Relaxed surfaces of La2CoHfO6 (P21/c)

Miller indices refer to the conventional cell with roughly a = 8.1 Å, b = 5.7 Å, c = 5.8 Å, beta = 90.3°. A slab's termination, or an adsorbate's site, needn't be the most stable one. Unless it was free, the lattice is the bulk crystal's, which may come from another functional.

A (11-1) slab with O2H added as an adsorbate (Co12HHf12La24O74, net moment 1 μB), relaxed in r2SCAN+U with the first 34 atoms held:
123
Lattice="8.0366 0 0 0.4441 18.3822 0 0 0 26.4134" pbc="T T F"
O 6.053 0.544 6.738
O 2.258 9.735 6.738
O 1.838 6.46 7.161
O 6.076 15.651 7.16
La 7.781 1.839 7.549
La 3.985 11.029 7.549
O 1.906 0.808 7.617
O 6.146 10 7.622
La 4.124 1.718 7.654
La 0.328 10.909 7.654
O 6.712 6.163 7.794
O 4.396 7.74 7.762
O 2.916 15.354 7.793
O 0.599 16.932 7.762
O 5.836 3.261 7.959
Hf 2.4 8.11 7.986
O 2.04 12.452 7.959
Hf 6.64 17.301 7.986
Hf 6.334 8.033 8.21
Hf 2.538 17.225 8.209
O 2.693 3.72 8.27
O 6.933 12.912 8.27
La 4.478 5.262 8.582
La 0.683 14.453 8.584
O 0.325 8.587 8.656
O 4.564 17.779 8.656
La 0.692 5.37 8.761
La 4.933 14.56 8.761
O 6.794 0.68 9.296
O 2.997 9.871 9.296
O 0.197 3.18 9.734
O 2.652 6.854 9.731
O 4.437 12.372 9.734
O 6.892 16.045 9.731
Co 2.231 2.749 9.934
Co 6.201 2.738 9.955
Co 2.39 11.941 9.964
Co 6.484 12.011 9.957
O 4.188 2.143 10.126
O 0.367 11.374 10.084
O 6.037 7.847 10.181
O 2.221 17.056 10.178
O 5.644 4.775 10.592
O 1.814 13.974 10.591
La 3.869 0.037 11.086
La 8.169 9.2 11.098
O 6.719 13.563 11.142
O 4.448 15.327 11.123
La 7.93 0.061 11.212
O 2.486 4.395 11.236
O 0.234 6.14 11.199
La 4.137 9.231 11.205
O 6.061 10.731 11.299
O 1.781 1.464 11.488
Hf 2.283 6.393 11.718
Hf 6.262 6.392 11.725
Hf 2.449 15.599 11.69
Hf 6.495 15.596 11.71
O 6.508 2.149 11.94
O 2.697 11.404 11.913
O 4.282 6.739 12.237
O 2.057 8.4 12.167
O 6.217 17.553 12.198
La 0.372 3.597 12.269
La 4.592 12.81 12.324
O 0.454 15.908 12.263
La 4.353 3.506 12.402
La 0.544 12.682 12.488
O 6.812 8.017 12.86
O 3.021 17.187 12.865
O 0.308 10.529 13.236
O 2.715 14.211 13.249
O 6.434 4.929 13.257
O 4.131 1.373 13.415
Co 2.079 0.913 13.477
Co 6.064 0.851 13.49
Co 2.278 10.145 13.536
Co 6.368 10.095 13.456
O 4.326 9.806 13.647
O 5.936 14.95 13.561
O 0.023 0.506 13.703
O 1.911 5.852 13.652
O 6.141 12.188 13.914
O 1.678 2.935 14.05
La 3.976 7.508 14.69
O 4.165 4.313 14.818
O 0.385 13.885 14.788
La 4.493 16.627 14.778
La 8.339 16.667 14.751
La 0.223 7.352 14.856
O 1.991 8.922 15.096
O 2.343 11.823 15.144
O 6.242 18.187 15.142
Hf 6.177 4.658 15.246
Hf 2.426 13.843 15.168
O 2.272 0.241 15.367
Hf 2.171 4.577 15.421
O 6.56 9.511 15.355
Hf 6.422 13.737 15.359
O 0.125 4.782 15.508
O 4.368 13.711 15.596
O 5.958 6.546 15.803
La 0.35 1.746 15.913
La 4.585 10.948 15.906
O 2.339 15.775 15.851
La 4.099 1.643 15.985
O 6.226 2.766 15.961
O 6.571 15.64 16.135
La 0.368 10.694 16.16
O 2.445 6.41 16.251
O 6.596 12.195 16.63
O 2.257 2.991 16.691
O 4.322 8.748 16.805
Co 6.223 8.231 16.924
O 0.467 17.911 16.921
O 8.177 8.349 17.049
Co 2.498 17.447 16.993
Co 6.471 17.391 17.047
Co 2.279 8.277 17.098
O 4.501 17.777 17.149
O 1.899 10.047 18.028
O 2.929 11.114 18.037
H 3.201 11.081 18.963

A (11-1) slab with O2H added as an adsorbate (Co12HHf12La24O74, net moment 1 μB), relaxed in r2SCAN+U with the first 34 atoms held:
123
Lattice="8.0366 0 0 0.4441 18.3822 0 0 0 26.4134" pbc="T T F"
O 6.053 0.544 6.738
O 2.258 9.735 6.738
O 1.838 6.46 7.161
O 6.076 15.651 7.16
La 7.781 1.839 7.549
La 3.985 11.029 7.549
O 1.906 0.808 7.617
O 6.146 10 7.622
La 4.124 1.718 7.654
La 0.328 10.909 7.654
O 6.712 6.163 7.794
O 4.396 7.74 7.762
O 2.916 15.354 7.793
O 0.599 16.932 7.762
O 5.836 3.261 7.959
Hf 2.4 8.11 7.986
O 2.04 12.452 7.959
Hf 6.64 17.301 7.986
Hf 6.334 8.033 8.21
Hf 2.538 17.225 8.209
O 2.693 3.72 8.27
O 6.933 12.912 8.27
La 4.478 5.262 8.582
La 0.683 14.453 8.584
O 0.325 8.587 8.656
O 4.564 17.779 8.656
La 0.692 5.37 8.761
La 4.933 14.56 8.761
O 6.794 0.68 9.296
O 2.997 9.871 9.296
O 0.197 3.18 9.734
O 2.652 6.854 9.731
O 4.437 12.372 9.734
O 6.892 16.045 9.731
Co 2.231 2.749 9.936
Co 6.472 11.951 9.947
Co 6.2 2.734 9.955
Co 2.385 11.929 9.963
O 4.187 2.147 10.135
O 0.359 11.32 10.132
O 6.033 7.862 10.187
O 2.222 17.055 10.183
O 5.643 4.782 10.598
O 1.82 13.96 10.612
La 3.877 0.027 11.085
La 8.159 9.19 11.095
O 4.449 15.331 11.139
La 7.924 0.05 11.211
O 2.477 4.399 11.241
O 0.228 6.161 11.207
La 4.125 9.248 11.209
O 6.719 13.578 11.241
O 1.776 1.47 11.496
O 6.038 10.649 11.612
Hf 2.279 6.397 11.715
Hf 6.25 6.399 11.724
Hf 2.45 15.597 11.696
Hf 6.5 15.58 11.716
O 6.5 2.158 11.945
O 2.691 11.373 11.942
O 4.275 6.744 12.241
O 2.046 8.403 12.199
O 6.218 17.562 12.213
La 0.367 3.593 12.266
La 4.602 12.81 12.278
O 0.457 15.918 12.273
La 4.349 3.505 12.403
La 0.538 12.685 12.448
O 6.789 8.028 12.883
O 3.022 17.193 12.869
O 6.436 4.942 13.259
O 0.296 10.527 13.329
O 2.709 14.201 13.253
O 4.127 1.386 13.433
Co 2.078 0.918 13.478
Co 6.061 0.857 13.495
Co 6.352 10.153 13.503
Co 2.268 10.136 13.551
O 5.934 14.97 13.599
O 0.022 0.513 13.712
O 1.912 5.868 13.657
O 4.297 9.789 13.718
O 6.068 12.132 13.978
O 1.67 2.957 14.059
La 3.969 7.51 14.674
La 8.314 16.666 14.741
O 4.162 4.35 14.824
La 0.23 7.356 14.827
O 0.363 13.861 14.79
La 4.488 16.633 14.77
O 1.989 8.939 15.124
Hf 6.176 4.672 15.243
O 6.526 9.521 15.245
Hf 2.408 13.859 15.175
O 6.239 18.188 15.151
O 2.327 11.839 15.273
O 2.272 0.256 15.372
Hf 2.164 4.581 15.424
Hf 6.402 13.745 15.383
O 0.121 4.827 15.521
O 4.35 13.728 15.628
O 5.957 6.572 15.793
O 2.318 15.785 15.843
La 0.347 1.738 15.914
O 6.228 2.776 15.932
La 4.1 1.643 15.992
La 4.524 10.98 15.962
La 0.363 10.71 16.178
O 6.572 15.632 16.167
O 2.436 6.433 16.255
O 2.255 3.001 16.692
O 6.581 12.19 16.655
O 4.334 8.778 16.836
Co 6.195 8.224 16.906
O 0.462 17.917 16.926
O 8.117 8.398 17.014
Co 2.493 17.453 16.99
Co 2.279 8.273 17.1
Co 6.466 17.39 17.057
O 4.497 17.787 17.155
O 1.883 10.015 18.053
O 2.917 11.071 18.136
H 3.208 10.958 19.048

A (11-1) slab with O2H added as an adsorbate (Co12HHf12La24O74, net moment 1 μB), relaxed in r2SCAN+U with the first 34 atoms held:
123
Lattice="8.0366 0 0 0.4441 18.3822 0 0 0 26.4134" pbc="T T F"
O 6.053 0.544 6.738
O 2.258 9.735 6.738
O 1.838 6.46 7.161
O 6.076 15.651 7.16
La 7.781 1.839 7.549
La 3.985 11.029 7.549
O 1.906 0.808 7.617
O 6.146 10 7.622
La 4.124 1.718 7.654
La 0.328 10.909 7.654
O 6.712 6.163 7.794
O 4.396 7.74 7.762
O 2.916 15.354 7.793
O 0.599 16.932 7.762
O 5.836 3.261 7.959
Hf 2.4 8.11 7.986
O 2.04 12.452 7.959
Hf 6.64 17.301 7.986
Hf 6.334 8.033 8.21
Hf 2.538 17.225 8.209
O 2.693 3.72 8.27
O 6.933 12.912 8.27
La 4.478 5.262 8.582
La 0.683 14.453 8.584
O 0.325 8.587 8.656
O 4.564 17.779 8.656
La 0.692 5.37 8.761
La 4.933 14.56 8.761
O 6.794 0.68 9.296
O 2.997 9.871 9.296
O 0.197 3.18 9.734
O 2.652 6.854 9.731
O 4.437 12.372 9.734
O 6.892 16.045 9.731
Co 2.23 2.745 9.936
Co 6.477 11.937 9.94
Co 6.195 2.727 9.954
Co 2.4 11.925 9.962
O 4.182 2.139 10.133
O 0.389 11.33 10.141
O 6.035 7.838 10.19
O 2.231 17.052 10.186
O 5.638 4.758 10.596
O 1.837 13.963 10.616
La 3.882 0.023 11.086
La 8.126 9.224 11.117
O 4.463 15.329 11.15
La 7.928 0.044 11.209
O 0.229 6.108 11.207
La 4.122 9.256 11.217
O 2.483 4.39 11.252
O 6.743 13.581 11.254
O 1.778 1.468 11.503
O 6.005 10.652 11.498
Hf 2.271 6.392 11.701
Hf 6.253 6.382 11.706
Hf 2.464 15.593 11.699
Hf 6.511 15.576 11.716
O 6.5 2.145 11.941
O 2.712 11.353 11.946
O 4.272 6.714 12.242
O 2.01 8.375 12.23
O 6.232 17.567 12.201
La 0.363 3.574 12.257
La 4.62 12.786 12.257
O 0.472 15.921 12.276
La 4.348 3.502 12.41
La 0.563 12.67 12.443
O 6.813 7.961 12.894
O 3.04 17.189 12.877
O 6.442 4.918 13.265
O 2.728 14.203 13.265
O 4.127 1.39 13.445
O 0.304 10.538 13.368
Co 6.058 0.85 13.496
Co 2.081 0.914 13.483
Co 6.325 10.11 13.482
Co 2.273 10.129 13.583
O 5.983 15.01 13.628
O 0.024 0.51 13.716
O 1.923 5.884 13.675
O 4.27 9.696 13.754
O 5.984 12.161 14.035
O 1.672 2.965 14.072
La 3.946 7.452 14.632
La 0.228 7.336 14.747
La 8.293 16.654 14.732
O 4.16 4.407 14.83
O 0.373 13.782 14.827
La 4.479 16.607 14.785
Hf 6.178 4.67 15.243
O 1.939 8.905 15.199
O 2.389 11.817 15.214
Hf 2.422 13.847 15.175
O 6.231 18.18 15.156
O 2.27 0.258 15.38
Hf 2.161 4.575 15.445
O 6.549 9.509 15.379
Hf 6.4 13.748 15.399
O 0.121 4.848 15.531
O 4.348 13.788 15.693
O 5.969 6.596 15.777
O 2.287 15.784 15.829
La 0.347 1.725 15.912
O 6.224 2.777 15.913
La 4.589 10.986 15.918
La 4.1 1.612 16.011
La 0.356 10.759 16.101
O 6.603 15.631 16.197
O 2.453 6.423 16.293
O 2.26 2.997 16.704
O 6.586 12.191 16.674
Co 6.203 8.229 16.859
O 4.431 8.69 16.901
O 0.458 17.925 16.93
Co 2.473 17.438 16.99
Co 2.274 8.244 17.089
O 7.97 8.282 17.147
Co 6.467 17.383 17.066
O 4.487 17.771 17.159
O 1.839 9.968 17.986
O 2.923 10.967 18.097
H 3.138 10.893 19.035

A (11-1) slab with O2H added as an adsorbate (Co12HHf12La24O74, net moment 3 μB), relaxed in r2SCAN+U with the first 34 atoms held:
123
Lattice="8.0366 0 0 0.4441 18.3822 0 0 0 26.4134" pbc="T T F"
O 6.053 0.544 6.738
O 2.258 9.735 6.738
O 1.838 6.46 7.161
O 6.076 15.651 7.16
La 7.781 1.839 7.549
La 3.985 11.029 7.549
O 1.906 0.808 7.617
O 6.146 10 7.622
La 4.124 1.718 7.654
La 0.328 10.909 7.654
O 6.712 6.163 7.794
O 4.396 7.74 7.762
O 2.916 15.354 7.793
O 0.599 16.932 7.762
O 5.836 3.261 7.959
Hf 2.4 8.11 7.986
O 2.04 12.452 7.959
Hf 6.64 17.301 7.986
Hf 6.334 8.033 8.21
Hf 2.538 17.225 8.209
O 2.693 3.72 8.27
O 6.933 12.912 8.27
La 4.478 5.262 8.582
La 0.683 14.453 8.584
O 0.325 8.587 8.656
O 4.564 17.779 8.656
La 0.692 5.37 8.761
La 4.933 14.56 8.761
O 6.794 0.68 9.296
O 2.997 9.871 9.296
O 0.197 3.18 9.734
O 2.652 6.854 9.731
O 4.437 12.372 9.734
O 6.892 16.045 9.731
Co 2.232 2.743 9.935
Co 6.478 11.937 9.939
Co 6.197 2.728 9.956
Co 2.397 11.927 9.964
O 4.185 2.14 10.135
O 0.391 11.324 10.141
O 6.04 7.841 10.192
O 2.228 17.049 10.185
O 5.643 4.761 10.602
O 1.832 13.96 10.618
La 3.883 0.02 11.086
La 8.127 9.217 11.115
O 4.461 15.334 11.144
La 7.929 0.044 11.21
O 2.483 4.388 11.242
O 0.229 6.122 11.212
La 4.13 9.257 11.211
O 6.742 13.581 11.248
O 1.778 1.466 11.5
O 6.015 10.658 11.497
Hf 2.276 6.39 11.698
Hf 6.254 6.384 11.713
Hf 2.458 15.59 11.697
Hf 6.509 15.576 11.715
O 6.504 2.15 11.946
O 2.705 11.357 11.951
O 4.273 6.715 12.231
O 2.012 8.373 12.225
O 6.231 17.564 12.208
La 0.369 3.576 12.261
La 4.621 12.792 12.257
O 0.468 15.924 12.276
La 4.349 3.503 12.412
La 0.545 12.655 12.449
O 6.785 7.972 12.914
O 3.037 17.19 12.874
O 6.447 4.932 13.278
O 2.731 14.205 13.264
O 4.132 1.389 13.44
O 0.29 10.519 13.376
Co 2.085 0.91 13.479
Co 6.062 0.852 13.495
Co 6.313 10.082 13.486
Co 2.269 10.126 13.566
O 5.962 14.987 13.615
O 0.028 0.51 13.715
O 1.935 5.858 13.662
O 4.282 9.704 13.732
O 5.998 12.139 14.027
O 1.689 2.956 14.065
La 3.964 7.463 14.625
La 0.27 7.316 14.749
La 8.296 16.652 14.733
O 4.177 4.397 14.838
O 0.369 13.811 14.809
La 4.485 16.607 14.775
O 1.975 8.911 15.16
O 2.36 11.823 15.229
Hf 2.417 13.853 15.173
O 6.236 18.179 15.152
Hf 6.191 4.672 15.259
O 2.279 0.254 15.377
Hf 2.177 4.561 15.439
O 6.507 9.502 15.429
Hf 6.402 13.736 15.393
O 0.134 4.827 15.527
O 4.346 13.758 15.685
O 5.991 6.603 15.817
O 2.299 15.784 15.835
La 0.356 1.721 15.909
O 6.235 2.777 15.908
La 4.556 10.996 15.918
La 4.109 1.609 16.006
La 0.367 10.727 16.128
O 6.589 15.628 16.181
O 2.454 6.414 16.267
O 2.268 2.987 16.703
Co 6.208 8.247 16.74
O 6.601 12.188 16.671
O 4.404 8.706 16.799
O 0.462 17.919 16.927
O 8.024 8.281 17.017
Co 2.484 17.438 16.989
Co 2.281 8.238 17.053
Co 6.469 17.379 17.064
O 4.494 17.773 17.161
O 1.851 9.939 18.007
O 2.92 10.954 18.11
H 3.173 10.86 19.037

A (11-1) slab with O2H added as an adsorbate (Co12HHf12La24O74, net moment 1 μB), relaxed in r2SCAN+U with the first 34 atoms held:
123
Lattice="8.0366 0 0 0.4441 18.3822 0 0 0 26.4134" pbc="T T F"
O 6.053 0.544 6.738
O 2.258 9.735 6.738
O 1.838 6.46 7.161
O 6.076 15.651 7.16
La 7.781 1.839 7.549
La 3.985 11.029 7.549
O 1.906 0.808 7.617
O 6.146 10 7.622
La 4.124 1.718 7.654
La 0.328 10.909 7.654
O 6.712 6.163 7.794
O 4.396 7.74 7.762
O 2.916 15.354 7.793
O 0.599 16.932 7.762
O 5.836 3.261 7.959
Hf 2.4 8.11 7.986
O 2.04 12.452 7.959
Hf 6.64 17.301 7.986
Hf 6.334 8.033 8.21
Hf 2.538 17.225 8.209
O 2.693 3.72 8.27
O 6.933 12.912 8.27
La 4.478 5.262 8.582
La 0.683 14.453 8.584
O 0.325 8.587 8.656
O 4.564 17.779 8.656
La 0.692 5.37 8.761
La 4.933 14.56 8.761
O 6.794 0.68 9.296
O 2.997 9.871 9.296
O 0.197 3.18 9.734
O 2.652 6.854 9.731
O 4.437 12.372 9.734
O 6.892 16.045 9.731
Co 2.231 2.743 9.934
Co 6.479 11.939 9.94
Co 6.197 2.729 9.955
Co 2.396 11.927 9.967
O 4.186 2.14 10.133
O 0.388 11.323 10.144
O 6.042 7.843 10.195
O 2.229 17.047 10.184
O 5.643 4.762 10.603
O 1.832 13.958 10.619
La 3.883 0.02 11.083
La 8.125 9.218 11.12
O 4.463 15.332 11.144
La 7.932 0.042 11.206
O 2.479 4.388 11.241
O 0.227 6.121 11.213
La 4.124 9.257 11.214
O 6.745 13.58 11.254
O 1.779 1.466 11.497
O 6.01 10.653 11.499
Hf 2.272 6.389 11.693
Hf 6.253 6.383 11.719
Hf 2.462 15.589 11.698
Hf 6.51 15.576 11.716
O 6.503 2.15 11.944
O 2.704 11.355 11.957
O 4.27 6.72 12.228
O 2.014 8.372 12.229
O 6.233 17.566 12.206
La 0.362 3.578 12.26
La 4.624 12.788 12.259
O 0.471 15.922 12.277
La 4.347 3.5 12.408
La 0.552 12.662 12.458
O 6.791 7.966 12.929
O 3.036 17.191 12.872
O 6.432 4.937 13.284
O 2.736 14.201 13.263
O 4.133 1.382 13.437
O 0.295 10.522 13.391
Co 2.084 0.913 13.478
Co 6.064 0.851 13.488
Co 6.325 10.117 13.484
Co 2.27 10.127 13.584
O 5.963 15.005 13.618
O 0.029 0.511 13.71
O 1.938 5.859 13.659
O 4.284 9.717 13.751
O 6.014 12.17 14.023
O 1.683 2.952 14.06
La 3.95 7.454 14.603
La 8.308 16.658 14.733
O 4.169 4.353 14.834
La 0.265 7.302 14.755
O 0.38 13.833 14.812
La 4.492 16.635 14.772
O 1.964 8.887 15.17
O 2.359 11.83 15.242
Hf 2.427 13.861 15.175
O 6.25 18.204 15.159
Hf 6.177 4.672 15.276
O 2.278 0.257 15.375
Hf 2.171 4.548 15.432
Hf 6.412 13.756 15.395
O 0.129 4.828 15.504
O 6.504 9.591 15.475
O 4.355 13.752 15.695
O 2.315 15.793 15.832
La 0.342 1.716 15.911
O 5.945 6.574 15.854
La 4.577 11.028 15.928
La 4.106 1.624 16.007
O 6.231 2.792 15.972
La 0.382 10.742 16.167
O 6.592 15.649 16.178
O 2.455 6.401 16.257
O 2.25 2.985 16.704
Co 6.183 8.286 16.738
O 6.629 12.222 16.681
O 4.387 8.708 16.824
O 0.471 17.921 16.934
O 7.957 8.263 17.036
Co 2.491 17.446 16.993
Co 2.358 8.214 17.064
Co 6.475 17.395 17.068
O 4.499 17.786 17.158
O 1.858 9.878 18.042
O 2.893 10.935 18.094
H 3.17 10.853 19.013

A (11-1) slab with O2H added as an adsorbate (Co12HHf12La24O74, net moment 1 μB), relaxed in r2SCAN+U with the first 34 atoms held:
123
Lattice="8.0366 0 0 0.4441 18.3822 0 0 0 26.4134" pbc="T T F"
O 6.053 0.544 6.738
O 2.258 9.735 6.738
O 1.838 6.46 7.161
O 6.076 15.651 7.16
La 7.781 1.839 7.549
La 3.985 11.029 7.549
O 1.906 0.808 7.617
O 6.146 10 7.622
La 4.124 1.718 7.654
La 0.328 10.909 7.654
O 6.712 6.163 7.794
O 4.396 7.74 7.762
O 2.916 15.354 7.793
O 0.599 16.932 7.762
O 5.836 3.261 7.959
Hf 2.4 8.11 7.986
O 2.04 12.452 7.959
Hf 6.64 17.301 7.986
Hf 6.334 8.033 8.21
Hf 2.538 17.225 8.209
O 2.693 3.72 8.27
O 6.933 12.912 8.27
La 4.478 5.262 8.582
La 0.683 14.453 8.584
O 0.325 8.587 8.656
O 4.564 17.779 8.656
La 0.692 5.37 8.761
La 4.933 14.56 8.761
O 6.794 0.68 9.296
O 2.997 9.871 9.296
O 0.197 3.18 9.734
O 2.652 6.854 9.731
O 4.437 12.372 9.734
O 6.892 16.045 9.731
Co 2.23 2.745 9.935
Co 6.477 11.939 9.941
Co 6.195 2.727 9.954
Co 2.399 11.927 9.963
O 4.182 2.14 10.133
O 0.388 11.33 10.143
O 6.037 7.84 10.191
O 2.23 17.051 10.186
O 5.64 4.758 10.595
O 1.838 13.963 10.615
La 3.883 0.022 11.087
La 8.126 9.225 11.119
O 4.463 15.334 11.15
La 7.928 0.043 11.208
O 0.23 6.109 11.207
La 4.121 9.256 11.214
O 2.48 4.391 11.252
O 6.74 13.582 11.254
O 1.777 1.469 11.503
O 6.005 10.653 11.504
Hf 2.268 6.392 11.701
Hf 6.255 6.382 11.706
Hf 2.463 15.594 11.7
Hf 6.509 15.578 11.716
O 6.5 2.145 11.94
O 2.711 11.353 11.949
O 4.273 6.712 12.237
O 2.012 8.377 12.227
O 6.236 17.569 12.2
La 0.362 3.571 12.255
La 4.618 12.786 12.261
O 0.471 15.921 12.275
La 4.347 3.503 12.406
La 0.56 12.674 12.442
O 6.811 7.96 12.898
O 3.04 17.19 12.877
O 6.442 4.917 13.262
O 2.724 14.204 13.266
O 4.126 1.392 13.44
O 0.304 10.544 13.376
Co 2.081 0.916 13.482
Co 6.058 0.852 13.494
Co 6.324 10.114 13.487
Co 2.271 10.129 13.587
O 5.987 15.012 13.628
O 0.025 0.514 13.716
O 1.931 5.892 13.679
O 4.267 9.694 13.757
O 5.978 12.163 14.04
O 1.673 2.969 14.073
La 3.961 7.451 14.612
La 8.287 16.657 14.729
O 4.162 4.394 14.832
La 0.23 7.34 14.761
O 0.372 13.775 14.832
La 4.478 16.607 14.79
Hf 6.181 4.667 15.241
O 1.928 8.909 15.201
O 2.397 11.824 15.234
Hf 2.422 13.854 15.179
O 6.231 18.183 15.152
O 2.273 0.262 15.379
Hf 2.164 4.576 15.446
O 6.543 9.512 15.384
Hf 6.397 13.75 15.403
O 0.124 4.85 15.533
O 4.349 13.811 15.692
O 5.96 6.591 15.771
O 2.282 15.792 15.832
La 0.349 1.727 15.913
O 6.229 2.776 15.916
La 4.584 10.981 15.933
La 4.1 1.619 16.005
La 0.354 10.77 16.093
O 6.604 15.638 16.195
O 2.458 6.43 16.295
O 2.259 3.002 16.706
O 6.584 12.197 16.682
Co 6.199 8.219 16.86
O 4.427 8.686 16.898
O 0.456 17.932 16.931
Co 2.473 17.444 16.99
Co 2.319 8.24 17.085
Co 6.467 17.391 17.066
O 7.95 8.268 17.158
O 4.489 17.777 17.159
O 1.883 9.966 17.934
O 2.958 10.953 18.152
H 3.159 10.804 19.085

A (11-1) slab with O2H added as an adsorbate (Co12HHf12La24O74, net moment 1 μB), relaxed in r2SCAN+U with the first 34 atoms held:
123
Lattice="8.0366 0 0 0.4441 18.3822 0 0 0 26.4134" pbc="T T F"
O 6.053 0.544 6.738
O 2.258 9.735 6.738
O 1.838 6.46 7.161
O 6.076 15.651 7.16
La 7.781 1.839 7.549
La 3.985 11.029 7.549
O 1.906 0.808 7.617
O 6.146 10 7.622
La 4.124 1.718 7.654
La 0.328 10.909 7.654
O 6.712 6.163 7.794
O 4.396 7.74 7.762
O 2.916 15.354 7.793
O 0.599 16.932 7.762
O 5.836 3.261 7.959
Hf 2.4 8.11 7.986
O 2.04 12.452 7.959
Hf 6.64 17.301 7.986
Hf 6.334 8.033 8.21
Hf 2.538 17.225 8.209
O 2.693 3.72 8.27
O 6.933 12.912 8.27
La 4.478 5.262 8.582
La 0.683 14.453 8.584
O 0.325 8.587 8.656
O 4.564 17.779 8.656
La 0.692 5.37 8.761
La 4.933 14.56 8.761
O 6.794 0.68 9.296
O 2.997 9.871 9.296
O 0.197 3.18 9.734
O 2.652 6.854 9.731
O 4.437 12.372 9.734
O 6.892 16.045 9.731
Co 2.225 2.758 9.939
Co 6.476 11.942 9.943
Co 6.19 2.74 9.955
Co 2.397 11.928 9.964
O 4.161 2.129 10.127
O 0.388 11.34 10.141
O 6.03 7.843 10.192
O 2.229 17.073 10.181
O 5.63 4.755 10.596
O 1.84 13.99 10.615
La 8.115 9.231 11.126
O 4.464 15.389 11.149
La 4.357 18.379 11.063
La 7.928 0.043 11.197
O 2.461 4.383 11.232
O 0.214 6.104 11.206
La 4.124 9.258 11.216
O 6.733 13.597 11.249
O 6 10.667 11.5
O 1.81 1.457 11.596
Hf 2.267 6.405 11.708
Hf 6.241 6.397 11.726
Hf 2.461 15.604 11.697
Hf 6.516 15.579 11.715
O 6.493 2.158 11.946
O 2.711 11.379 11.942
O 4.259 6.712 12.245
O 2.01 8.377 12.2
O 6.259 17.592 12.186
La 0.347 3.632 12.285
La 4.62 12.78 12.275
O 0.474 15.951 12.264
La 4.333 3.518 12.39
La 0.545 12.676 12.465
O 6.797 7.962 12.913
O 3.009 17.257 12.858
O 6.4 4.921 13.265
O 0.305 10.551 13.323
O 2.743 14.243 13.264
O 4.11 1.365 13.418
Co 2.077 0.934 13.48
Co 6.054 0.861 13.466
Co 6.335 10.137 13.499
O 1.883 5.79 13.637
Co 2.271 10.141 13.56
O 5.997 15.063 13.625
O 0.041 0.54 13.681
O 4.284 9.754 13.739
O 1.716 2.845 14.012
O 6.051 12.231 14.011
La 3.986 7.529 14.695
La 8.293 16.665 14.717
O 4.154 4.275 14.821
La 0.231 7.351 14.819
O 0.383 13.896 14.814
La 4.499 16.605 14.785
O 1.954 8.912 15.107
O 6.257 18.23 15.133
O 2.253 0.265 15.243
O 2.384 11.869 15.225
Hf 2.43 13.881 15.179
Hf 6.155 4.661 15.262
O 0.118 4.648 15.433
Hf 2.172 4.584 15.416
O 6.541 9.564 15.405
Hf 6.417 13.762 15.406
O 4.366 13.881 15.662
O 5.978 6.532 15.837
O 2.3 15.837 15.825
La 0.288 1.794 15.923
La 4.095 1.668 15.982
La 4.587 10.968 15.956
O 6.181 2.795 16.065
O 2.408 6.382 16.249
La 0.38 10.725 16.163
O 6.6 15.69 16.186
O 2.231 2.977 16.677
O 6.6 12.23 16.683
O 4.29 8.723 16.791
Co 6.222 8.287 16.907
O 0.479 17.989 16.917
O 8.171 8.327 17.039
Co 6.464 17.439 17.044
Co 2.453 17.48 16.956
Co 2.241 8.271 17.099
O 4.452 17.821 17.099
O 1.88 10.04 18.048
O 2.948 11.062 18.115
H 3.215 10.97 19.037
